Relaxed crystal structures

Si3(BO3)4 (F-43c), relaxed in r2SCAN+rVV10:
{"group": "F-43c", "cell": {"a": 13.138}, "sites": [["Si", "24d", 0.25, 0, 0], ["B", "32e", 0.1029, 0.1029, 0.1029], ["O", "96h", 0.1786, 0.0955, 0.0323]]}

Si3As4O12 (R3c), relaxed in r2SCAN+rVV10:
{"group": "R3c", "cell": {"a": 12.953, "c": 12.771}, "sites": [["As", "6a", 0, 0, 0.1478], ["As", "18b", 0.2051, 0.2022, 0.8353], ["Si", "18b", 0.181, 0.9887, -0.0152], ["O", "18b", 0.1334, 0.0347, 0.0817], ["O", "18b", 0.21, 0.0756, 0.8845], ["O", "18b", 0.0851, 0.8533, 0.949], ["O", "18b", 0.2966, 0.9839, 0.0288]]}

Si3As4O12 (I-43d), relaxed in r2SCAN+rVV10:
{"group": "I-43d", "cell": {"a": 10.144}, "sites": [["As", "16c", 0.1136, 0.1136, 0.1136], ["Si", "12a", 0.375, 0, 0.25], ["O", "48e", 0.0775, 0.1421, 0.2853]]}

Si3(BO3)4 (C2), relaxed in r2SCAN+rVV10:
{"group": "C2", "cell": {"a": 7.878, "b": 4.803, "c": 11.727, "beta": 101.9}, "sites": [["Si", "2a", 0, 0, 0], ["Si", "4c", 0.7392, 0.5558, 0.4216], ["B", "4c", 0.753, 0.1583, 0.1224], ["B", "4c", 0.9159, 0.9027, 0.3001], ["O", "4c", 0.8666, 0.1996, 0.0497], ["O", "4c", 0.1014, 0.8028, 0.1039], ["O", "4c", 0.7806, 0.9748, 0.2128], ["O", "4c", 0.8978, 0.6778, 0.3685], ["O", "4c", 0.5644, 0.5544, 0.3213], ["O", "4c", 0.7914, 0.2459, 0.47]]}

Si3(BO3)4 (C2), relaxed in r2SCAN+rVV10:
{"group": "C2", "cell": {"a": 8.376, "b": 4.527, "c": 12.182, "beta": 113.77}, "sites": [["Si", "2a", 0, 0, 0], ["Si", "4c", 0.3625, 0.1876, 0.1616], ["B", "4c", 0.3657, 0.6817, 0.2858], ["B", "4c", 0.2728, 0.7078, 0.458], ["O", "4c", 0.1707, 0.2074, 0.0532], ["O", "4c", 1.0019, 0.7926, 0.109], ["O", "4c", 0.3713, 0.3842, 0.2749], ["O", "4c", 0.4084, 0.8524, 0.2089], ["O", "4c", 0.3241, 0.8127, 0.3717], ["O", "4c", 0.2365, 0.9074, 0.5292]]}

Si3(BO3)4 (P1), relaxed in r2SCAN+rVV10:
{"group": "P1", "cell": {"a": 4.714, "b": 4.632, "c": 10.945, "alpha": 84.42, "beta": 98.31, "gamma": 80.74}, "sites": [["Si", "1a", 0, 0, 0], ["Si", "1a", 0.8993, -0.1087, 0.4376], ["Si", "1a", 0.4448, -0.0336, 0.5981], ["B", "1a", 0.5785, 0.82, 0.1221], ["B", "1a", 0.7169, 0.4441, 0.3077], ["B", "1a", 0.3037, 0.4807, 0.7126], ["B", "1a", 0.9825, 0.5213, 0.8753], ["O", "1a", 0.3451, 0.986, 0.0452], ["O", "1a", 0.8528, 0.872, 0.1134], ["O", "1a", 0.5391, 0.5941, 0.2041], ["O", "1a", 0.8897, 0.5758, 0.3877], ["O", "1a", 0.7128, 0.1502, 0.3327], ["O", "1a", 0.2332, -0.0669, 0.4713], ["O", "1a", 0.7719, -0.1122, 0.5677], ["O", "1a", 0.3981, 0.3023, 0.6293], ["O", "1a", 0.3918, 0.7478, 0.7144], ["O", "1a", 0.1281, 0.3875, 0.7907], ["O", "1a", 0.8625, 0.3457, 0.9545], ["O", "1a", 0.9559, 0.8143, 0.8829]]}

Si3(BO3)4 (P1), relaxed in r2SCAN+rVV10:
{"group": "P1", "cell": {"a": 4.67, "b": 4.598, "c": 10.463, "alpha": 86.39, "beta": 82.21, "gamma": 84.33}, "sites": [["Si", "1a", 0, 0, 0], ["Si", "1a", 0.9622, 1.0406, 0.4166], ["Si", "1a", 0.4043, 0.1494, 0.5834], ["B", "1a", 0.493, 0.8215, 0.1263], ["B", "1a", 0.1733, 0.5223, 0.2956], ["B", "1a", 0.5347, 0.6256, 0.707], ["B", "1a", 0.8675, 0.5496, 0.8763], ["O", "1a", 0.3289, 0.9359, 0.0338], ["O", "1a", 0.7715, 0.897, 0.1223], ["O", "1a", 0.4034, 0.6116, 0.2152], ["O", "1a", 0.0122, 0.6988, 0.3837], ["O", "1a", 0.1142, 0.2358, 0.2958], ["O", "1a", 0.6178, 0.1272, 0.4475], ["O", "1a", 0.0901, 0.0906, 0.5491], ["O", "1a", 0.383, 0.4773, 0.6334], ["O", "1a", 0.5185, 0.9219, 0.6937], ["O", "1a", 0.6931, 0.4701, 0.7929], ["O", "1a", 0.959, 0.3481, 0.967], ["O", "1a", 0.9527, 0.8257, 0.875]]}

Si3As4O12 (C2), relaxed in r2SCAN+rVV10:
{"group": "C2", "cell": {"a": 8.368, "b": 4.942, "c": 13.801, "beta": 105.83}, "sites": [["Si", "2a", 0, 0, 0], ["Si", "4c", 0.7496, 0.2891, 0.4329], ["As", "4c", 0.321, 0.1958, 0.1429], ["As", "4c", 0.4922, 0.6566, 0.295], ["O", "4c", 0.0989, 0.1862, 0.0954], ["O", "4c", 0.8594, 0.8177, 0.0298], ["O", "4c", 0.3177, 0.5145, 0.204], ["O", "4c", 0.595, 0.3385, 0.3331], ["O", "4c", 0.9037, 0.1674, 0.3979], ["O", "4c", 0.8, 0.5734, 0.4919]]}

Si3(BO3)4 (Fdd2), relaxed in r2SCAN+rVV10:
{"group": "Fdd2", "cell": {"a": 44.865, "b": 6.67, "c": 6.471}, "sites": [["Si", "8a", 0, 0, 0], ["Si", "16b", 0.1056, 0.2953, 0.3696], ["B", "16b", 0.0293, 0.3296, 0.1791], ["B", "16b", 0.0749, 0.4851, 0.0438], ["O", "16b", 0.0085, 0.1835, 0.1517], ["O", "16b", 0.0283, 0.9461, 0.8535], ["O", "16b", 0.0498, 0.3711, 0.0298], ["O", "16b", 0.0973, 0.4413, 0.1783], ["O", "16b", 0.0781, 0.144, 0.4124], ["O", "16b", 0.1133, 0.4309, 0.5686]]}

Sb4Si3O12 (C2), relaxed in r2SCAN:
{"group": "C2", "cell": {"a": 8.924, "b": 5.097, "c": 14.925, "beta": 105.05}, "sites": [["Si", "2a", 0, 0, 0], ["Si", "4c", 0.7474, 0.2103, 0.4374], ["Sb", "4c", 0.3232, 0.1383, 0.1324], ["Sb", "4c", 0.5057, 0.6015, 0.306], ["O", "4c", 0.0951, 0.1778, 0.0875], ["O", "4c", 0.865, 0.8257, 0.0266], ["O", "4c", 0.3351, 0.4478, 0.2112], ["O", "4c", 0.5959, 0.2565, 0.3507], ["O", "4c", 0.8926, 0.1172, 0.4005], ["O", "4c", 0.7889, 0.484, 0.4947]]}

Si3As4O12 (P1), relaxed in r2SCAN+rVV10:
{"group": "P1", "cell": {"a": 4.78, "b": 4.785, "c": 13.422, "alpha": 90.99, "beta": 89.86, "gamma": 62.45}, "sites": [["Si", "1a", 0, 0, 0], ["Si", "1a", 0.4883, 0.0556, 0.7334], ["Si", "1a", 0.5639, 0.5368, 0.868], ["As", "1a", 0.5451, 0.851, 0.1379], ["As", "1a", 0.2016, 0.3742, 0.3034], ["As", "1a", 0.4976, 0.7481, 0.4347], ["As", "1a", 0.9414, 0.1349, 0.5911], ["O", "1a", 0.1431, 0.0785, 0.1008], ["O", "1a", 0.6986, 0.9527, 0.0315], ["O", "1a", 0.5363, 0.1486, 0.2237], ["O", "1a", 0.2885, 0.6951, 0.3287], ["O", "1a", 0.3709, 0.1612, 0.4165], ["O", "1a", 0.219, 0.7793, 0.5285], ["O", "1a", 0.7072, 0.9555, 0.6323], ["O", "1a", 0.146, 0.0847, 0.7056], ["O", "1a", 0.4569, 0.3842, 0.7769], ["O", "1a", 0.6441, 0.7981, 0.8193], ["O", "1a", 0.2782, 0.6864, 0.9487], ["O", "1a", 0.879, 0.2864, 0.9227]]}

Si3As4O12 (P1), relaxed in r2SCAN:
{"group": "P1", "cell": {"a": 4.847, "b": 4.843, "c": 13.617, "alpha": 91.42, "beta": 89.5, "gamma": 62.53}, "sites": [["Si", "1a", 0, 0, 0], ["Si", "1a", 0.4985, 0.0344, 0.7357], ["Si", "1a", 0.562, 0.5253, 0.8691], ["As", "1a", 0.5391, 0.8493, 0.135], ["As", "1a", 0.2057, 0.353, 0.3052], ["As", "1a", 0.4923, 0.7328, 0.435], ["As", "1a", 0.9512, 0.1204, 0.596], ["O", "1a", 0.1479, 0.0839, 0.0965], ["O", "1a", 0.7104, 0.9441, 0.0342], ["O", "1a", 0.5323, 0.1344, 0.2235], ["O", "1a", 0.2911, 0.6695, 0.3316], ["O", "1a", 0.3732, 0.1376, 0.4147], ["O", "1a", 0.2156, 0.7738, 0.5287], ["O", "1a", 0.7199, 0.9438, 0.6368], ["O", "1a", 0.1642, 0.0597, 0.7063], ["O", "1a", 0.4613, 0.3576, 0.7829], ["O", "1a", 0.6491, 0.7723, 0.8173], ["O", "1a", 0.2739, 0.693, 0.9466], ["O", "1a", 0.8671, 0.2848, 0.9255]]}

Si3As4O12 (C2), relaxed in r2SCAN:
{"group": "C2", "cell": {"a": 8.867, "b": 4.866, "c": 13.425, "beta": 100.66}, "sites": [["Si", "2a", 0, 0, 0], ["Si", "4c", 0.2969, 0.1894, 0.1358], ["As", "4c", 0.4366, 0.6598, 0.2652], ["As", "4c", 0.1984, 0.6912, 0.42], ["O", "4c", 0.1281, 0.1989, 0.065], ["O", "4c", 0.9246, 0.8047, 0.0747], ["O", "4c", 0.3031, 0.3812, 0.236], ["O", "4c", 0.3279, 0.8732, 0.1695], ["O", "4c", 0.3733, 0.7707, 0.3759], ["O", "4c", 0.2415, 0.3428, 0.4581]]}

Si3As4O12 (C2), relaxed in r2SCAN+rVV10:
{"group": "C2", "cell": {"a": 8.795, "b": 4.809, "c": 13.243, "beta": 101.41}, "sites": [["Si", "2a", 0, 0, 0], ["Si", "4c", 0.3014, 0.1829, 0.1378], ["As", "4c", 0.4448, 0.6541, 0.2686], ["As", "4c", 0.2013, 0.6819, 0.4177], ["O", "4c", 0.1316, 0.2024, 0.064], ["O", "4c", 0.9315, 0.8012, 0.0783], ["O", "4c", 0.3112, 0.369, 0.2416], ["O", "4c", 0.3291, 0.8601, 0.1693], ["O", "4c", 0.3817, 0.7686, 0.3802], ["O", "4c", 0.2466, 0.3299, 0.4567]]}

Si3As4O12 (C2), relaxed in r2SCAN+rVV10:
{"group": "C2", "cell": {"a": 8.738, "b": 4.789, "c": 26.568, "beta": 100.24}, "sites": [["Si", "4c", 0.2591, 0.1828, 0.0345], ["Si", "4c", 0.5572, -0.0126, 0.1028], ["Si", "4c", 0.8597, 0.1607, 0.1708], ["As", "4c", -0.0004, 0.6332, 0.2353], ["As", "4c", 0.7546, 0.6934, 0.3137], ["As", "4c", 0.9316, 0.1786, 0.3794], ["As", "4c", 0.7018, 0.1949, 0.4594], ["O", "4c", 0.219, 0.8678, 0.0148], ["O", "4c", 0.4179, 0.1883, 0.0761], ["O", "4c", 0.6181, 0.8026, 0.0596], ["O", "4c", 0.6927, 0.1869, 0.1331], ["O", "4c", 0.4963, 0.7758, 0.1424], ["O", "4c", 0.8677, 0.3436, 0.223], ["O", "4c", 0.8809, 0.8357, 0.1864], ["O", "4c", 0.9371, 0.7471, 0.2913], ["O", "4c", 0.7735, 0.345, 0.3356], ["O", "4c", 0.8292, 0.8512, 0.3738], ["O", "4c", 0.8856, 0.2655, 0.4394], ["O", "4c", 0.7396, 0.8391, 0.4783]]}
